Relaxed structures: P4/mbm Mo3B2(201) on P63/mmc Cr2AlC(10-10)

2 cells of Mo3B2(201) on 3 of Cr2AlC(10-10), with [10-2] along [1-210]; the film is strained by +4.9% and −2.6% in the plane and −0.7% along its normal. The learned potential PET-MAD placed the film on the substrate, for up to three pairs of terminations. DFT then relaxed up to 6 Å on each side of the interface, with the rest of the substrate held and the rest of the film rigid, and the same atoms of each slab alone.

The interface (30 Al, 48 B, 30 C, 60 Cr and 72 Mo atoms), relaxed in r2SCAN+rVV10:
240
Lattice="8.4727 0 0 0 12.6033 0 0 0 38.4" pbc="T T F"
Al 0.001 9.453 6.631
Al 2.826 9.453 6.631
Al 5.65 9.453 6.631
Cr 1.414 7.415 7.522
Cr 4.238 7.415 7.522
Cr 7.062 7.415 7.522
Cr 1.412 11.487 7.525
Cr 4.237 11.487 7.525
Cr 7.061 11.487 7.525
C -0.001 0.086 7.972
C 2.824 0.086 7.972
C 5.648 0.086 7.972
C 0.002 6.215 7.969
C 2.826 6.215 7.969
C 5.65 6.215 7.969
Cr 1.413 1.02 8.92
Cr 4.237 1.02 8.92
Cr 7.062 1.02 8.92
Cr 1.414 5.283 8.921
Cr 4.238 5.283 8.921
Cr 7.063 5.283 8.921
Al 1.413 9.451 8.986
Al 4.237 9.451 8.986
Al 7.062 9.451 8.986
Al 0 3.152 9.584
Al 2.824 3.152 9.584
Al 5.648 3.152 9.584
Cr 0.001 7.343 9.709
Cr 2.825 7.343 9.709
Cr 5.649 7.343 9.709
Cr 0.004 11.563 9.71
Cr 2.828 11.563 9.71
Cr 5.652 11.563 9.71
C 1.414 0.038 10.524
C 4.238 0.038 10.524
C 7.062 0.038 10.524
C 1.413 6.263 10.525
C 4.237 6.263 10.525
C 7.061 6.263 10.525
Cr 0.001 1.098 11.346
Cr 2.825 1.098 11.346
Cr 5.649 1.098 11.346
Cr 0.002 5.206 11.345
Cr 2.826 5.206 11.345
Cr 5.65 5.206 11.345
Al 0 9.45 11.36
Al 2.824 9.45 11.36
Al 5.648 9.45 11.36
Al 1.412 3.148 12.123
Al 4.236 3.148 12.123
Al 7.061 3.148 12.123
Cr 1.413 7.364 12.146
Cr 4.238 7.364 12.146
Cr 7.062 7.364 12.146
Cr 1.415 11.543 12.143
Cr 4.239 11.543 12.143
Cr 7.063 11.543 12.143
C 0 0 12.944
C 2.824 0 12.944
C 5.648 0 12.944
C 0 6.302 12.944
C 2.824 6.302 12.944
C 5.648 6.302 12.944
Cr 1.409 1.048 13.786
Cr 4.23 1.048 13.781
Cr 7.058 1.049 13.785
Cr 1.415 5.244 13.778
Cr 4.234 5.249 13.763
Cr 7.067 5.251 13.769
Al 1.407 9.457 13.813
Al 4.235 9.459 13.814
Al 7.066 9.458 13.808
Al 2.836 3.142 14.485
Al 8.458 3.144 14.506
Al 5.647 3.15 14.477
Cr 2.824 7.397 14.543
Cr 0.006 7.387 14.556
Cr 5.657 7.401 14.551
Cr 2.811 11.515 14.567
Cr 5.653 11.518 14.567
Cr 8.469 11.527 14.581
C 1.416 6.34 15.398
C 7.072 6.348 15.39
C 4.247 6.354 15.372
C 4.221 12.549 15.401
C 1.398 12.562 15.433
C 7.068 12.562 15.42
Cr 5.659 5.268 16.129
Cr 2.81 1.026 16.21
Cr 5.639 1.019 16.184
Cr 2.858 5.264 16.171
Cr 8.46 5.268 16.239
Cr 8.465 1.038 16.264
Al 2.813 9.452 16.395
Al 5.66 9.487 16.351
Al 8.466 9.457 16.38
Al 1.437 3.159 16.748
Al 4.279 3.125 16.777
Al 6.985 3.148 16.783
Cr 1.414 7.336 16.995
Cr 4.267 7.368 16.995
Cr 7.072 7.36 17.018
Cr 4.221 11.542 17.023
Cr 1.371 11.563 17.06
Cr 7.045 11.569 17.067
C 2.868 6.38 17.824
C 2.784 12.475 17.923
C 5.615 12.531 17.92
C 0.028 6.394 17.969
C 8.442 12.508 18.052
C 5.658 6.901 18.294
Cr 4.47 5.309 18.366
Cr 6.893 5.338 18.392
Cr 4.166 1.014 18.502
Cr 7.004 1.139 18.467
Cr 1.498 5.298 18.557
Cr 1.409 1.005 18.748
Al 2.877 3.182 18.897
Al 8.433 3.232 18.854
Al 5.519 3.012 19.134
B 5.954 4.723 20.325
B 6.048 10.832 20.317
Mo 8.048 11.988 20.332
B 1.756 6.307 20.423
Mo 5.63 7.059 20.4
B 1.793 12.525 20.418
Mo 3.813 11.401 20.469
Mo 5.699 0.628 20.642
Mo 3.693 5.068 20.64
Mo 8.029 5.828 20.567
Mo 1.46 10.116 20.691
Mo 1.391 3.868 20.9
B 5.128 9.467 20.968
B 0.897 1.353 21.1
Mo 3.206 1.7 21.058
B 0.893 7.718 21.116
Mo 3.198 8.019 21.136
Mo 7.415 9.166 21.097
Mo 7.36 2.842 21.179
B 5.108 3.261 21.32
B 8.307 10.839 22.386
B 4.067 12.6 22.41
B 8.261 4.559 22.485
B 4.064 6.381 22.452
Mo 5.991 5.023 22.608
Mo 6.014 11.292 22.597
Mo 1.76 12.159 22.582
Mo 1.737 5.906 22.682
Mo 7.819 0.683 22.814
Mo 3.608 10.158 22.831
Mo 3.563 3.829 22.946
Mo 7.802 7.044 22.862
Mo 5.373 1.773 23.215
Mo 5.39 8.113 23.199
Mo 1.161 9.067 23.182
Mo 1.122 2.695 23.267
B 7.353 9.474 23.332
B 3.111 1.391 23.368
B 7.33 3.169 23.42
B 3.125 7.725 23.374
B 6.269 0.013 24.543
B 2.031 10.838 24.546
B 2.002 4.546 24.577
B 6.242 6.339 24.563
Mo 8.201 4.98 24.741
Mo 3.98 5.932 24.725
Mo 8.233 11.239 24.706
Mo 3.972 12.196 24.706
Mo 1.549 0.696 25.04
Mo 5.777 3.867 25.045
Mo 5.793 10.163 25.023
Mo 1.552 7.035 25.068
Mo 7.586 1.79 25.387
Mo 3.348 2.785 25.387
Mo 7.586 8.092 25.387
Mo 3.348 9.087 25.387
B 5.317 1.408 25.538
B 1.082 3.159 25.539
B 5.317 7.71 25.538
B 1.082 9.461 25.539
B 8.463 0.011 26.701
B 4.23 4.561 26.701
B 8.463 6.313 26.701
B 4.23 10.862 26.701
Mo 1.964 4.937 26.852
Mo 6.193 5.931 26.852
Mo 1.964 11.238 26.852
Mo 6.193 12.232 26.852
Mo 3.774 0.702 27.189
Mo 8.013 3.866 27.188
Mo 3.774 7.003 27.189
Mo 8.013 10.168 27.188
Mo 1.341 1.782 27.514
Mo 5.577 2.791 27.516
Mo 1.341 8.083 27.514
Mo 5.577 9.092 27.516
B 7.535 1.382 27.694
B 3.301 3.184 27.695
B 7.535 7.684 27.694
B 3.301 9.486 27.695
B 2.222 0.006 28.872
B 6.461 4.561 28.873
B 2.222 6.308 28.872
B 6.461 10.863 28.873
Mo 4.181 4.963 29.032
Mo 8.417 5.909 29.028
Mo 4.181 11.265 29.032
Mo 8.417 12.21 29.028
Mo 5.988 0.699 29.397
Mo 1.753 3.867 29.395
Mo 5.988 7.001 29.397
Mo 1.753 10.169 29.395
Mo 3.591 1.825 29.611
Mo 7.828 2.741 29.61
Mo 3.591 8.127 29.611
Mo 7.828 9.043 29.61
B 1.296 1.385 29.791
B 5.533 3.18 29.792
B 1.296 7.687 29.791
B 5.533 9.482 29.792
Mo 6.418 4.845 31.103
Mo 2.18 6.022 31.103
Mo 6.418 11.147 31.103
Mo 2.18 12.324 31.103
B 4.458 0.014 31.264
B 0.222 4.56 31.267
B 4.458 6.316 31.264
B 0.222 10.862 31.267
Mo 8.191 0.755 31.459
Mo 3.955 3.812 31.457
Mo 8.191 7.057 31.459
Mo 3.955 10.114 31.457
Mo 5.836 1.93 31.639
Mo 1.599 2.638 31.636
Mo 5.836 8.232 31.639
Mo 1.599 8.94 31.636
B 3.584 1.458 31.881
B 7.822 3.109 31.881
B 3.584 7.759 31.881
B 7.822 9.411 31.881

The strained slab of P4/mbm Mo3B2(201) alone (48 B and 72 Mo atoms), relaxed in r2SCAN+rVV10:
120
Lattice="8.4727 0 0 0 12.6033 0 0 0 25.6" pbc="T T F"
B 5.983 4.589 7.054
B 1.747 6.298 7.053
B 5.983 10.891 7.053
B 1.747 12.6 7.054
Mo 3.73 5.1 7.302
Mo 7.966 5.788 7.302
Mo 3.73 11.401 7.302
Mo 7.966 12.09 7.302
Mo 5.632 0.694 7.431
Mo 1.395 3.892 7.431
Mo 5.632 6.996 7.431
Mo 1.396 10.194 7.431
B 0.866 1.422 7.621
B 5.103 3.164 7.621
B 0.866 7.724 7.62
B 5.103 9.466 7.621
Mo 3.155 1.712 7.809
Mo 7.392 2.874 7.809
Mo 3.155 8.013 7.809
Mo 7.392 9.176 7.809
B 4.033 0.035 9.135
B 8.27 4.551 9.135
B 4.033 6.337 9.135
B 8.27 10.853 9.135
Mo 5.985 5.019 9.34
Mo 1.748 5.868 9.34
Mo 5.985 11.321 9.34
Mo 1.748 12.17 9.34
Mo 7.827 0.724 9.532
Mo 3.591 3.862 9.531
Mo 7.827 7.026 9.532
Mo 3.591 10.164 9.531
Mo 5.363 1.805 9.89
Mo 1.127 2.78 9.891
Mo 5.363 8.107 9.89
Mo 1.127 9.082 9.89
B 3.087 1.415 10.04
B 7.323 3.171 10.039
B 3.087 7.717 10.04
B 7.323 9.473 10.039
B 6.256 0.04 11.239
B 2.019 4.546 11.238
B 6.256 6.341 11.239
B 2.019 10.848 11.238
Mo 8.211 4.949 11.41
Mo 3.974 5.939 11.408
Mo 8.211 11.251 11.41
Mo 3.974 12.241 11.409
Mo 1.545 0.72 11.734
Mo 5.781 3.865 11.734
Mo 1.545 7.022 11.734
Mo 5.781 10.166 11.734
Mo 7.584 1.798 12.069
Mo 3.346 2.793 12.069
Mo 7.584 8.099 12.069
Mo 3.346 9.095 12.069
B 5.316 1.416 12.22
B 1.08 3.167 12.221
B 5.316 7.717 12.22
B 1.08 9.469 12.221
B 8.461 0.019 13.383
B 4.228 4.568 13.383
B 8.461 6.321 13.383
B 4.228 10.87 13.383
Mo 1.962 4.944 13.534
Mo 6.192 5.938 13.534
Mo 1.962 11.246 13.534
Mo 6.192 12.24 13.534
Mo 3.772 0.709 13.871
Mo 8.011 3.874 13.87
Mo 3.772 7.011 13.871
Mo 8.011 10.176 13.87
Mo 1.339 1.789 14.196
Mo 5.575 2.798 14.197
Mo 1.339 8.091 14.196
Mo 5.575 9.1 14.197
B 7.533 1.389 14.376
B 3.299 3.192 14.377
B 7.533 7.691 14.376
B 3.299 9.493 14.377
B 2.22 0.014 15.554
B 6.459 4.569 15.555
B 2.22 6.316 15.554
B 6.459 10.87 15.555
Mo 4.18 4.971 15.714
Mo 8.416 5.916 15.71
Mo 4.18 11.272 15.714
Mo 8.416 12.218 15.71
Mo 5.986 0.707 16.079
Mo 1.751 3.875 16.077
Mo 5.986 7.008 16.079
Mo 1.751 10.177 16.077
Mo 3.589 1.833 16.293
Mo 7.827 2.749 16.292
Mo 3.589 8.135 16.293
Mo 7.827 9.051 16.292
B 1.294 1.393 16.473
B 5.531 3.188 16.474
B 1.294 7.695 16.473
B 5.531 9.489 16.474
Mo 6.417 4.853 17.785
Mo 2.178 6.03 17.785
Mo 6.417 11.154 17.785
Mo 2.178 12.332 17.785
B 4.457 0.021 17.945
B 0.22 4.568 17.949
B 4.457 6.323 17.945
B 0.22 10.87 17.949
Mo 8.189 0.763 18.14
Mo 3.954 3.82 18.139
Mo 8.189 7.064 18.14
Mo 3.954 10.122 18.139
Mo 5.835 1.938 18.321
Mo 1.597 2.646 18.318
Mo 5.835 8.239 18.321
Mo 1.597 8.947 18.318
B 3.582 1.465 18.563
B 7.82 3.117 18.563
B 3.582 7.767 18.563
B 7.82 9.418 18.563
